Relaxed structures from a DFT study of SiPh(OMe)3 adsorbed on hydroxylated anatase TiO2(001), with 4.7 terminal OH per nm²

They can include metastable forms and reference structures, such as a clean host or a free molecule. Learned potentials proposed many of the starting structures, and made any amorphous part.

A slab (C9H38O159SiTi72), relaxed in r2SCAN+rVV10 with the first 126 atoms held:
279
Lattice="16.0162 0 0 0 16.0162 0 0 0 36" pbc="T T F"
H 9.958 5.551 5
H 1.95 13.559 5
H 14.754 0.463 5.51
H 6.746 8.471 5.51
H 10.25 1.409 5.616
H 2.242 9.417 5.616
O 10.219 4.954 5.709
H 6.497 6.484 5.725
O 2.211 12.962 5.709
H 14.505 14.492 5.725
H 12.298 1.502 5.768
O 13.131 2.053 5.821
H 9.249 3.735 5.76
O 5.84 5.739 5.788
O 7.384 7.803 5.818
H 4.29 9.51 5.768
O 5.123 10.061 5.821
H 1.241 11.743 5.76
O 13.848 13.747 5.788
O 15.392 15.811 5.818
O 10.915 0.749 5.883
O 8.667 2.93 5.881
O 2.907 8.757 5.883
O 0.658 10.938 5.881
O 6.492 1.167 6.598
O 1.571 1.506 6.622
O 3.839 3.863 6.621
O 14.852 4.218 6.598
O 1.2 6.479 6.627
O 14.5 9.176 6.598
O 9.579 9.515 6.622
O 11.848 11.871 6.621
O 6.844 12.226 6.598
O 9.208 14.487 6.627
O 12.167 6.858 6.658
O 4.159 14.866 6.658
Ti 13.693 2.987 7.22
Ti 5.073 5.052 7.205
Ti 11.011 5.653 7.233
Ti 5.685 10.995 7.22
Ti 13.081 13.06 7.205
Ti 3.003 13.661 7.233
Ti 0.365 0.361 7.269
Ti 7.715 2.343 7.252
Ti 2.356 7.69 7.28
Ti 8.373 8.369 7.269
Ti 15.723 10.351 7.252
Ti 10.364 15.698 7.28
Ti 5.368 0.027 7.417
Ti 2.706 2.705 7.414
Ti 0.011 5.345 7.405
Ti 13.376 8.035 7.417
Ti 10.714 10.713 7.414
Ti 8.019 13.353 7.405
O 12.133 4.129 7.643
O 9.47 6.822 7.65
O 4.125 12.137 7.643
O 1.462 14.83 7.65
O 6.531 3.824 7.693
O 3.888 6.589 7.657
O 14.539 11.832 7.693
O 11.896 14.597 7.657
O 9.057 1.023 7.778
O 4.028 1.355 7.785
O 14.994 1.624 7.752
O 1.326 3.99 7.78
O 14.694 6.686 7.775
O 1.049 9.031 7.778
O 12.036 9.363 7.785
O 6.986 9.632 7.752
O 9.335 11.998 7.78
O 6.686 14.694 7.775
O 0.06 0.046 9.237
O 10.711 0.019 9.233
O 8.052 2.701 9.218
O 13.377 2.707 9.204
O 5.367 5.364 9.187
O 10.733 5.395 9.197
O 2.703 8.027 9.233
O 8.069 8.054 9.237
O 0.044 10.709 9.218
O 5.369 10.715 9.204
O 2.725 13.403 9.197
O 13.375 13.373 9.187
O 5.392 0.047 9.333
O 2.711 2.708 9.337
O 0.035 5.372 9.328
O 13.4 8.055 9.333
O 10.719 10.716 9.337
O 8.043 13.38 9.328
Ti 6.707 4.029 9.633
Ti 12.032 4.013 9.639
Ti 4.057 6.707 9.639
Ti 9.362 6.693 9.65
Ti 4.024 12.021 9.639
Ti 14.715 12.037 9.633
Ti 1.354 14.701 9.65
Ti 12.065 14.715 9.639
Ti 4.034 1.363 9.728
Ti 9.363 1.35 9.663
Ti 14.718 1.375 9.658
Ti 1.37 4.038 9.727
Ti 14.708 6.693 9.728
Ti 1.355 9.358 9.663
Ti 6.71 9.383 9.658
Ti 12.042 9.371 9.728
Ti 9.378 12.046 9.727
Ti 6.7 14.701 9.728
O 2.705 0.021 10.096
O 8.034 0.018 10.125
O 13.389 0.027 10.058
O 0.03 2.708 10.119
O 5.373 2.7 10.103
O 10.705 2.7 10.059
O 2.707 5.369 10.093
O 8.041 5.367 10.06
O 13.372 5.361 10.093
O 0.026 8.026 10.125
O 5.381 8.035 10.058
O 10.713 8.029 10.096
O 2.697 10.708 10.059
O 8.038 10.716 10.119
O 13.381 10.708 10.103
O 0.033 13.375 10.06
O 5.364 13.369 10.093
O 10.715 13.377 10.093
O 12.031 4.035 11.621
O 9.387 6.68 11.65
O 4.037 12.017 11.633
O 1.353 14.719 11.616
O 4.037 1.361 11.69
O 9.388 1.35 11.687
O 14.706 1.359 11.658
O 1.364 4.029 11.669
O 6.687 4.048 11.667
O 4.051 6.706 11.677
O 14.718 6.692 11.7
O 1.386 9.364 11.682
O 6.696 9.372 11.653
O 12.054 9.377 11.687
O 9.38 12.026 11.672
O 14.711 12.054 11.676
O 6.696 14.705 11.695
O 12.046 14.716 11.668
Ti 2.686 0.014 12.029
Ti 0.009 2.695 12.041
Ti 13.339 5.383 12.04
Ti 10.738 7.994 12.044
Ti 8.041 10.676 12.045
Ti 5.364 13.349 12.031
Ti 13.372 0.009 12.096
Ti 8.043 0.052 12.123
Ti 5.388 2.702 12.127
Ti 10.727 2.681 12.076
Ti 2.729 5.353 12.088
Ti 8.006 5.36 12.074
Ti 0.088 8.024 12.098
Ti 5.346 8.053 12.108
Ti 2.683 10.728 12.125
Ti 13.371 10.754 12.108
Ti 0.043 13.364 12.085
Ti 10.698 13.395 12.09
O 1.365 1.373 12.428
O 14.681 4.023 12.441
O 12.061 6.712 12.448
O 9.393 9.351 12.448
O 6.715 12.022 12.43
O 4.022 14.693 12.407
O 12.075 1.367 12.531
O 4.049 4.039 12.545
O 9.349 4.017 12.457
O 1.364 6.68 12.512
O 6.752 6.756 12.512
O 14.74 9.371 12.528
O 1.372 12.061 12.495
O 12.051 12.052 12.529
O 9.357 14.707 12.525
O 14.721 14.74 12.525
O 6.711 1.362 12.58
O 4.052 9.39 12.566
O 0.033 2.715 13.996
O 10.89 2.891 13.984
O 2.418 5.092 13.993
O 13.347 5.369 14.004
O 10.814 8.09 14.016
O 8.026 10.661 14.004
O 10.425 13.112 13.983
O 5.349 13.336 13.966
O 0.258 13.623 13.993
O 2.654 15.998 13.976
O 13.456 0.095 14.118
O 5.19 2.538 14.077
O 8.039 5.371 14.063
O 0.065 7.994 14.112
O 5.492 8.13 14.088
O 13.287 10.635 14.096
O 2.794 10.857 14.078
O 7.926 15.893 14.116
Ti 1.364 1.36 14.342
Ti 14.692 4.025 14.342
Ti 9.413 9.371 14.348
Ti 6.687 12.006 14.347
Ti 4.001 14.663 14.32
Ti 9.589 4.274 14.393
Ti 14.743 9.385 14.431
Ti 12.322 1.664 14.52
Ti 3.702 3.706 14.522
Ti 1.066 6.371 14.485
Ti 12.062 6.706 14.47
Ti 6.991 7.006 14.482
Ti 11.734 11.767 14.507
Ti 9.032 14.368 14.489
Ti 15.016 15.033 14.49
Ti 6.366 1.035 14.566
Ti 4.295 9.674 14.555
Ti 1.544 12.289 14.573
O 10.714 5.542 14.848
O 15.97 10.825 14.75
O 2.849 13.454 15.043
O 0.161 0.218 15.117
O 13.533 2.855 15.127
O 15.83 5.252 15.088
O 8.258 8.105 15.06
O 13.432 8.052 15.053
O 10.547 10.555 15.122
O 5.52 10.861 15.142
O 7.835 13.191 15.124
O 5.161 15.823 15.111
O 2.525 2.485 15.153
H 15.771 11.13 15.651
O 11.42 1.103 15.946
O 9.1 3.35 15.937
O 4.267 4.644 15.919
O 2.089 6.85 15.95
O 12.298 12.747 15.881
O 10.089 14.913 15.901
H 10.855 0.28 16.001
O 7.037 1.77 16.016
H 5.05 5.265 15.993
O 6.289 6.221 16.019
H 2.941 8.19 16.047
O 3.556 8.972 15.988
H 13.159 13.253 15.975
O 14.511 14.03 15.955
H 7.774 2.436 16.067
H 10.779 14.26 16.124
H 9.765 2.694 16.208
H 2.746 6.169 16.185
H 15.241 13.456 16.27
O 12.362 6.609 16.445
O 0.884 12.383 16.374
O 14.862 9.168 16.48
H 6.917 5.79 16.61
Si 13.532 7.956 16.761
H 1.444 12.928 16.936
H 0.644 10.052 17.005
H 11.06 5.192 17.162
H 0.531 8.307 17.326
C 16.006 9.252 17.342
H 12.791 4.802 17.353
C 12.044 5.597 17.396
H 10.608 7.786 17.412
O 14.491 6.957 17.653
C 12.326 9.078 17.654
C 10.97 8.733 17.793
H 13.741 10.662 18.029
C 12.714 10.333 18.141
H 12.034 6.033 18.396
H 15.677 9.468 18.36
C 10.055 9.597 18.379
H 9.013 9.306 18.454
C 11.804 11.199 18.735
C 10.471 10.836 18.853
C 14.694 6.942 19.052
H 12.136 12.171 19.081
H 15.758 7.051 19.271
H 9.757 11.517 19.301
H 14.355 5.984 19.457
H 14.146 7.745 19.557

A slab (C9H38O159SiTi72), relaxed in r2SCAN+rVV10 with the first 126 atoms held:
279
Lattice="16.0162 0 0 0 16.0162 0 0 0 36" pbc="T T F"
H 9.958 5.551 5
H 1.95 13.559 5
H 14.754 0.463 5.51
H 6.746 8.471 5.51
H 10.25 1.409 5.616
H 2.242 9.417 5.616
O 10.219 4.954 5.709
H 6.497 6.484 5.725
O 2.211 12.962 5.709
H 14.505 14.492 5.725
H 12.298 1.502 5.768
O 13.131 2.053 5.821
H 9.249 3.735 5.76
O 5.84 5.739 5.788
O 7.384 7.803 5.818
H 4.29 9.51 5.768
O 5.123 10.061 5.821
H 1.241 11.743 5.76
O 13.848 13.747 5.788
O 15.392 15.811 5.818
O 10.915 0.749 5.883
O 8.667 2.93 5.881
O 2.907 8.757 5.883
O 0.658 10.938 5.881
O 6.492 1.167 6.598
O 1.571 1.506 6.622
O 3.839 3.863 6.621
O 14.852 4.218 6.598
O 1.2 6.479 6.627
O 14.5 9.176 6.598
O 9.579 9.515 6.622
O 11.848 11.871 6.621
O 6.844 12.226 6.598
O 9.208 14.487 6.627
O 12.167 6.858 6.658
O 4.159 14.866 6.658
Ti 13.693 2.987 7.22
Ti 5.073 5.052 7.205
Ti 11.011 5.653 7.233
Ti 5.685 10.995 7.22
Ti 13.081 13.06 7.205
Ti 3.003 13.661 7.233
Ti 0.365 0.361 7.269
Ti 7.715 2.343 7.252
Ti 2.356 7.69 7.28
Ti 8.373 8.369 7.269
Ti 15.723 10.351 7.252
Ti 10.364 15.698 7.28
Ti 5.368 0.027 7.417
Ti 2.706 2.705 7.414
Ti 0.011 5.345 7.405
Ti 13.376 8.035 7.417
Ti 10.714 10.713 7.414
Ti 8.019 13.353 7.405
O 12.133 4.129 7.643
O 9.47 6.822 7.65
O 4.125 12.137 7.643
O 1.462 14.83 7.65
O 6.531 3.824 7.693
O 3.888 6.589 7.657
O 14.539 11.832 7.693
O 11.896 14.597 7.657
O 9.057 1.023 7.778
O 4.028 1.355 7.785
O 14.994 1.624 7.752
O 1.326 3.99 7.78
O 14.694 6.686 7.775
O 1.049 9.031 7.778
O 12.036 9.363 7.785
O 6.986 9.632 7.752
O 9.335 11.998 7.78
O 6.686 14.694 7.775
O 0.06 0.046 9.237
O 10.711 0.019 9.233
O 8.052 2.701 9.218
O 13.377 2.707 9.204
O 5.367 5.364 9.187
O 10.733 5.395 9.197
O 2.703 8.027 9.233
O 8.069 8.054 9.237
O 0.044 10.709 9.218
O 5.369 10.715 9.204
O 2.725 13.403 9.197
O 13.375 13.373 9.187
O 5.392 0.047 9.333
O 2.711 2.708 9.337
O 0.035 5.372 9.328
O 13.4 8.055 9.333
O 10.719 10.716 9.337
O 8.043 13.38 9.328
Ti 6.707 4.029 9.633
Ti 12.032 4.013 9.639
Ti 4.057 6.707 9.639
Ti 9.362 6.693 9.65
Ti 4.024 12.021 9.639
Ti 14.715 12.037 9.633
Ti 1.354 14.701 9.65
Ti 12.065 14.715 9.639
Ti 4.034 1.363 9.728
Ti 9.363 1.35 9.663
Ti 14.718 1.375 9.658
Ti 1.37 4.038 9.727
Ti 14.708 6.693 9.728
Ti 1.355 9.358 9.663
Ti 6.71 9.383 9.658
Ti 12.042 9.371 9.728
Ti 9.378 12.046 9.727
Ti 6.7 14.701 9.728
O 2.705 0.021 10.096
O 8.034 0.018 10.125
O 13.389 0.027 10.058
O 0.03 2.708 10.119
O 5.373 2.7 10.103
O 10.705 2.7 10.059
O 2.707 5.369 10.093
O 8.041 5.367 10.06
O 13.372 5.361 10.093
O 0.026 8.026 10.125
O 5.381 8.035 10.058
O 10.713 8.029 10.096
O 2.697 10.708 10.059
O 8.038 10.716 10.119
O 13.381 10.708 10.103
O 0.033 13.375 10.06
O 5.364 13.369 10.093
O 10.715 13.377 10.093
O 12.023 4.043 11.634
O 9.388 6.68 11.644
O 4.035 12.018 11.631
O 1.358 14.714 11.617
O 9.39 1.344 11.683
O 4.04 1.357 11.689
O 14.707 1.358 11.655
O 1.36 4.032 11.674
O 6.693 4.045 11.67
O 4.057 6.702 11.674
O 14.714 6.697 11.697
O 1.386 9.362 11.683
O 6.693 9.372 11.652
O 12.058 9.374 11.689
O 9.381 12.028 11.673
O 14.713 12.049 11.677
O 6.699 14.702 11.694
O 12.051 14.711 11.67
Ti 2.685 0.016 12.029
Ti 0.005 2.697 12.042
Ti 13.327 5.396 12.047
Ti 10.73 7.998 12.038
Ti 8.037 10.682 12.041
Ti 5.361 13.35 12.03
Ti 8.048 0.043 12.123
Ti 13.375 0.009 12.095
Ti 5.393 2.699 12.124
Ti 10.725 2.672 12.079
Ti 2.741 5.349 12.083
Ti 8.017 5.357 12.075
Ti 0.086 8.024 12.096
Ti 5.35 8.05 12.108
Ti 2.685 10.726 12.125
Ti 13.38 10.743 12.117
Ti 0.043 13.361 12.082
Ti 10.706 13.389 12.095
O 1.361 1.373 12.424
O 14.664 4.025 12.439
O 9.385 9.355 12.438
O 6.709 12.024 12.429
O 4.024 14.696 12.407
O 12.085 1.375 12.527
O 4.049 4.027 12.537
O 9.356 4.017 12.455
O 1.369 6.681 12.501
O 12.058 6.724 12.458
O 6.752 6.752 12.514
O 14.749 9.372 12.549
O 12.056 12.04 12.54
O 1.369 12.053 12.497
O 9.366 14.702 12.527
O 14.728 14.739 12.519
O 6.716 1.357 12.579
O 4.052 9.383 12.566
O 0.011 2.701 13.992
O 10.813 2.806 14.007
O 2.464 5.12 13.994
O 13.384 5.43 14.026
O 10.777 8.076 13.997
O 8.02 10.665 13.999
O 10.434 13.107 13.99
O 5.346 13.338 13.967
O 0.248 13.605 13.992
O 2.654 16.003 13.975
O 13.459 0.088 14.108
O 5.197 2.536 14.075
O 8.087 5.404 14.055
O 0.057 7.974 14.114
O 5.49 8.123 14.094
O 13.3 10.623 14.11
O 2.812 10.869 14.073
O 7.924 15.88 14.112
Ti 1.353 1.359 14.337
Ti 14.677 4.032 14.33
Ti 9.392 9.372 14.342
Ti 6.679 12.008 14.347
Ti 4 14.669 14.319
Ti 9.607 4.268 14.398
Ti 12.314 1.647 14.528
Ti 3.709 3.699 14.524
Ti 1.085 6.367 14.465
Ti 12.052 6.745 14.487
Ti 6.991 7.004 14.479
Ti 14.762 9.368 14.462
Ti 11.732 11.745 14.515
Ti 9.034 14.361 14.492
Ti 15.011 15.024 14.486
Ti 6.372 1.03 14.562
Ti 4.295 9.672 14.553
Ti 1.547 12.292 14.572
O 10.808 5.46 14.841
O 0.018 10.754 14.801
O 2.847 13.459 15.039
O 0.161 0.205 15.113
O 2.513 2.492 15.141
O 13.505 2.87 15.099
O 15.875 5.221 15.059
O 13.45 8.031 15.1
O 8.246 8.118 15.07
O 10.54 10.536 15.125
O 5.522 10.857 15.143
O 7.836 13.185 15.124
O 5.163 15.824 15.113
H 15.974 10.989 15.743
O 4.268 4.609 15.941
O 12.29 12.706 15.907
O 14.495 14.013 15.941
O 10.075 14.91 15.911
H 10.883 0.266 16.034
O 11.494 1.052 15.981
O 7.05 1.77 16.004
O 9.008 3.475 15.982
H 5.044 5.239 15.999
O 6.32 6.155 15.993
O 2.054 6.867 15.964
H 2.925 8.192 16.042
O 3.543 8.971 15.98
H 13.141 13.232 15.98
H 7.753 2.472 16.058
H 10.756 14.254 16.15
H 2.7 6.19 16.233
H 15.226 13.435 16.249
H 9.678 2.919 16.407
O 0.884 12.399 16.372
H 6.954 5.618 16.485
O 11.897 7.095 16.461
O 14.807 9.185 16.526
H 10.004 6.407 16.846
Si 13.308 8.181 16.802
H 1.458 12.927 16.936
H 15.66 6.248 17.046
H 0.774 9.22 17.104
C 10.882 6.738 17.396
O 12.344 9.354 17.413
C 15.811 9.508 17.493
H 13.443 11.113 17.605
H 15.804 10.579 17.703
H 11.239 5.931 18.038
C 15.132 6.267 17.989
H 10.635 7.614 17.995
C 14.014 7.092 18.149
C 12.774 10.467 18.178
H 15.62 8.959 18.413
H 11.891 11.048 18.442
H 0.44 4.829 18.868
C 15.592 5.463 19.025
H 13.281 10.146 19.095
C 13.388 7.101 19.404
H 12.528 7.743 19.572
C 14.951 5.481 20.258
C 13.851 6.309 20.448
H 15.31 4.858 21.068
H 13.352 6.338 21.41

A slab (C9H38O159SiTi72), relaxed in r2SCAN+rVV10 with the first 126 atoms held:
279
Lattice="16.0162 0 0 0 16.0162 0 0 0 36" pbc="T T F"
H 9.958 5.551 5
H 1.95 13.559 5
H 14.754 0.463 5.51
H 6.746 8.471 5.51
H 10.25 1.409 5.616
H 2.242 9.417 5.616
O 10.219 4.954 5.709
H 6.497 6.484 5.725
O 2.211 12.962 5.709
H 14.505 14.492 5.725
H 12.298 1.502 5.768
O 13.131 2.053 5.821
H 9.249 3.735 5.76
O 5.84 5.739 5.788
O 7.384 7.803 5.818
H 4.29 9.51 5.768
O 5.123 10.061 5.821
H 1.241 11.743 5.76
O 13.848 13.747 5.788
O 15.392 15.811 5.818
O 10.915 0.749 5.883
O 8.667 2.93 5.881
O 2.907 8.757 5.883
O 0.658 10.938 5.881
O 6.492 1.167 6.598
O 1.571 1.506 6.622
O 3.839 3.863 6.621
O 14.852 4.218 6.598
O 1.2 6.479 6.627
O 14.5 9.176 6.598
O 9.579 9.515 6.622
O 11.848 11.871 6.621
O 6.844 12.226 6.598
O 9.208 14.487 6.627
O 12.167 6.858 6.658
O 4.159 14.866 6.658
Ti 13.693 2.987 7.22
Ti 5.073 5.052 7.205
Ti 11.011 5.653 7.233
Ti 5.685 10.995 7.22
Ti 13.081 13.06 7.205
Ti 3.003 13.661 7.233
Ti 0.365 0.361 7.269
Ti 7.715 2.343 7.252
Ti 2.356 7.69 7.28
Ti 8.373 8.369 7.269
Ti 15.723 10.351 7.252
Ti 10.364 15.698 7.28
Ti 5.368 0.027 7.417
Ti 2.706 2.705 7.414
Ti 0.011 5.345 7.405
Ti 13.376 8.035 7.417
Ti 10.714 10.713 7.414
Ti 8.019 13.353 7.405
O 12.133 4.129 7.643
O 9.47 6.822 7.65
O 4.125 12.137 7.643
O 1.462 14.83 7.65
O 6.531 3.824 7.693
O 3.888 6.589 7.657
O 14.539 11.832 7.693
O 11.896 14.597 7.657
O 9.057 1.023 7.778
O 4.028 1.355 7.785
O 14.994 1.624 7.752
O 1.326 3.99 7.78
O 14.694 6.686 7.775
O 1.049 9.031 7.778
O 12.036 9.363 7.785
O 6.986 9.632 7.752
O 9.335 11.998 7.78
O 6.686 14.694 7.775
O 0.06 0.046 9.237
O 10.711 0.019 9.233
O 8.052 2.701 9.218
O 13.377 2.707 9.204
O 5.367 5.364 9.187
O 10.733 5.395 9.197
O 2.703 8.027 9.233
O 8.069 8.054 9.237
O 0.044 10.709 9.218
O 5.369 10.715 9.204
O 2.725 13.403 9.197
O 13.375 13.373 9.187
O 5.392 0.047 9.333
O 2.711 2.708 9.337
O 0.035 5.372 9.328
O 13.4 8.055 9.333
O 10.719 10.716 9.337
O 8.043 13.38 9.328
Ti 6.707 4.029 9.633
Ti 12.032 4.013 9.639
Ti 4.057 6.707 9.639
Ti 9.362 6.693 9.65
Ti 4.024 12.021 9.639
Ti 14.715 12.037 9.633
Ti 1.354 14.701 9.65
Ti 12.065 14.715 9.639
Ti 4.034 1.363 9.728
Ti 9.363 1.35 9.663
Ti 14.718 1.375 9.658
Ti 1.37 4.038 9.727
Ti 14.708 6.693 9.728
Ti 1.355 9.358 9.663
Ti 6.71 9.383 9.658
Ti 12.042 9.371 9.728
Ti 9.378 12.046 9.727
Ti 6.7 14.701 9.728
O 2.705 0.021 10.096
O 8.034 0.018 10.125
O 13.389 0.027 10.058
O 0.03 2.708 10.119
O 5.373 2.7 10.103
O 10.705 2.7 10.059
O 2.707 5.369 10.093
O 8.041 5.367 10.06
O 13.372 5.361 10.093
O 0.026 8.026 10.125
O 5.381 8.035 10.058
O 10.713 8.029 10.096
O 2.697 10.708 10.059
O 8.038 10.716 10.119
O 13.381 10.708 10.103
O 0.033 13.375 10.06
O 5.364 13.369 10.093
O 10.715 13.377 10.093
O 14.721 1.353 11.634
O 12.031 4.027 11.634
O 9.385 6.677 11.626
O 4.052 12.015 11.614
O 1.362 14.695 11.638
O 4.056 1.337 11.687
O 9.378 1.36 11.687
O 6.709 4.039 11.688
O 1.342 4.054 11.684
O 4.054 6.704 11.657
O 14.718 6.681 11.691
O 1.367 9.389 11.693
O 6.679 9.374 11.651
O 12.014 9.396 11.695
O 9.403 12.008 11.698
O 14.751 12.022 11.669
O 6.689 14.703 11.695
O 12.05 14.74 11.669
Ti 2.706 0 12.026
Ti 0.026 2.692 12.035
Ti 13.36 5.359 12.026
Ti 10.66 8.052 12.037
Ti 5.376 13.344 12.034
Ti 13.393 0.034 12.094
Ti 8.036 0.051 12.123
Ti 5.346 2.733 12.139
Ti 10.715 2.673 12.089
Ti 8.067 5.326 12.083
Ti 2.732 5.363 12.094
Ti 0.052 8.047 12.118
Ti 5.356 8.039 12.076
Ti 2.704 10.717 12.085
Ti 8.075 10.654 12.055
Ti 13.402 10.712 12.114
Ti 0.018 13.356 12.086
Ti 10.734 13.404 12.096
O 1.376 1.361 12.402
O 14.678 4.001 12.421
O 12.055 6.736 12.416
O 6.726 12.015 12.444
O 4.038 14.677 12.424
O 12.072 1.38 12.532
O 3.996 4.011 12.484
O 9.42 4.043 12.49
O 1.354 6.706 12.535
O 6.747 6.753 12.503
O 9.336 9.321 12.467
O 4.05 9.371 12.534
O 1.399 12.087 12.526
O 12.101 12.098 12.505
O 9.335 14.691 12.507
O 14.749 14.711 12.531
O 6.702 1.362 12.589
O 14.702 9.34 12.556
O 2.714 0.017 13.966
O 13.624 0.246 14.016
O 0.005 2.666 13.984
O 2.538 5.226 14.027
O 8.144 5.42 14.027
O 13.377 5.372 13.973
O 10.621 7.97 14.009
O 7.973 10.577 14.035
O 13.267 10.602 14.05
O 2.93 10.951 13.996
O 5.345 13.319 13.992
O 10.58 13.28 14.025
O 5.208 2.587 14.099
O 10.785 2.772 14.072
O 15.952 7.919 14.123
O 5.341 7.994 14.12
O 0.111 13.441 14.129
O 7.93 15.895 14.107
Ti 1.402 1.38 14.307
Ti 14.693 4.009 14.33
Ti 12.053 6.718 14.306
Ti 6.681 11.977 14.333
Ti 4.059 14.711 14.342
Ti 6.667 6.686 14.431
Ti 6.409 1.101 14.549
Ti 12.352 1.653 14.521
Ti 9.696 4.306 14.493
Ti 1.029 6.401 14.498
Ti 9.355 9.325 14.501
Ti 4.267 9.645 14.515
Ti 11.796 11.809 14.469
Ti 1.685 12.367 14.499
Ti 9.035 14.385 14.476
Ti 15.053 15.028 14.498
Ti 3.75 3.877 14.631
H 6.164 4.395 14.64
O 5.538 5.136 14.62
Ti 14.408 9.094 14.553
O 10.551 10.609 14.88
O 2.568 2.557 15.006
O 10.889 5.483 15.027
O 0.244 0.172 15.089
O 13.51 2.89 15.138
O 15.876 5.183 15.078
O 13.172 7.889 15.114
O 7.977 7.984 15.115
O 5.512 10.796 15.113
O 7.891 13.137 15.064
O 2.849 13.568 15.12
O 5.218 15.867 15.118
O 11.719 0.81 15.941
O 7.163 1.882 15.937
O 3.348 9.085 15.93
O 1.155 11.341 15.932
H 10.947 0.18 16.008
O 1.949 6.929 16.009
H 2.797 8.255 16.037
O 15.07 9.825 16.005
O 12.382 12.504 16
O 14.098 14.472 15.976
O 9.902 14.994 15.999
H 7.87 2.554 16.117
O 8.964 3.755 16.096
H 15.805 10.489 16.078
H 13.115 13.165 16.093
H 1.806 10.662 16.186
H 13.516 15.164 16.326
O 3.695 4.507 16.372
H 2.457 6.178 16.376
H 10.444 14.302 16.407
O 6.935 6.469 16.464
O 9.452 8.996 16.512
H 4.426 5.094 16.585
H 8.934 4.508 16.715
Si 8.236 7.687 16.774
H 6.282 4.59 17.021
H 6.323 9.977 17.02
H 11.186 7.286 17.151
O 9.262 6.477 17.259
H 11.221 9.698 17.32
H 9.836 10.806 17.434
C 6.493 5.563 17.467
C 10.148 9.764 17.5
H 11.046 5.632 17.774
C 10.581 6.617 17.769
H 5.605 5.962 17.967
C 6.502 9.59 18.017
H 7.273 5.434 18.218
C 7.368 8.508 18.205
H 9.905 9.379 18.49
H 10.563 7.009 18.79
H 5.166 11.006 18.915
C 5.842 10.177 19.089
C 7.559 8.039 19.511
H 8.224 7.201 19.695
C 6.046 9.7 20.379
C 6.908 8.631 20.589
H 5.534 10.158 21.216
H 7.073 8.254 21.592
